Relaxed point defects in BiPb3Ir4O14 (C2/m)

Each is one defect in a periodic cell, named by the atoms that it adds and removes. Nearby atoms may have rearranged, and its site needn't be the most stable one. Unless it was free, the lattice is the bulk crystal's, which may come from another functional.

One O vacancy (Bi4Ir16O55Pb12), relaxed in r2SCAN:
87
Lattice="-4.4848 -7.2549 6.0246 8.1888 7.2549 6.0489 7.4082 14.5098 24.1469" pbc="T T T"
Bi 0.006 0 0.153
O -1 -1.525 3.398
O 1.167 1.512 4.976
O 3.82 3.649 4.954
Pb -1.304 -1.796 6.043
Pb 5.03 5.422 6.077
O 0.146 0 6.858
O 2.639 1.519 7.081
O 3.364 3.627 8.579
O 4.7 5.769 8.769
Ir -0.411 -3.608 9.028
Ir 2.789 1.812 9.045
Pb -0.222 0 9.054
Pb 5.805 3.603 9.074
Ir 2.783 5.436 9.073
Ir 5.947 7.255 9.121
O 0.863 -2.147 9.327
O 0.863 2.147 9.327
O 2.218 0 9.539
O 2.959 2.107 10.998
O 3.006 5.159 11.003
O 5.665 7.255 11.065
O 5.507 3.57 11.326
Ir 3.662 3.629 12.082
Pb 6.885 9.051 12.092
Bi 3.749 7.255 12.276
O 1.877 3.65 12.883
O 1.718 0 13.194
O 4.346 2.114 13.167
O 4.367 5.124 13.177
O 4.894 7.255 14.345
O 6.532 5.167 14.775
O 6.532 9.343 14.775
Ir 4.61 1.818 15.117
Ir 4.612 5.449 15.123
O 2.697 5.727 15.447
O 2.704 1.525 15.471
O 4.331 3.633 15.892
O 7.524 10.861 17.028
O 4.838 5.783 17.078
O 4.838 8.727 17.078
O 7.329 7.255 17.342
Bi 5.483 3.638 17.96
Ir 5.607 7.255 18.142
Pb 8.734 9.088 18.151
O 3.55 3.626 19.147
O 6.267 5.721 19.217
O 6.267 8.789 19.217
O 7.068 10.883 20.652
O 8.404 8.74 20.842
Pb 3.509 7.255 20.937
O 8.41 13.023 20.852
Ir 3.293 3.608 21.101
Ir 6.487 9.073 21.147
Pb 9.509 10.907 21.148
Ir 6.493 12.698 21.119
Ir 9.65 14.51 21.174
Ir 12.801 16.316 21.172
O 4.55 5.111 21.446
O 4.55 9.399 21.446
O 5.881 7.255 21.635
O 6.71 9.35 23.076
O 6.663 12.403 23.071
O 9.34 14.51 23.104
O 9.211 10.94 23.399
Pb 4.232 5.461 24.053
Pb 4.232 9.048 24.053
Ir 7.366 10.881 24.156
Pb 10.434 12.671 24.262
O 5.581 10.86 24.956
O 5.415 7.255 25.249
O 8.05 12.396 25.24
O 8.071 9.386 25.25
O 8.581 14.51 26.409
O 10.221 12.376 26.854
O 10.221 16.644 26.854
Ir 8.314 12.692 27.191
O 6.402 8.782 27.52
O 8.035 10.877 27.965
O 8.576 12.998 29.123
O 11.07 14.51 29.17
Bi 9.187 10.872 30.033
Ir 9.323 14.51 30.154
Pb 5.95 9.094 30.286
O 7.254 10.884 31.22
O 10.047 12.991 31.228
O 12.114 15.997 32.925
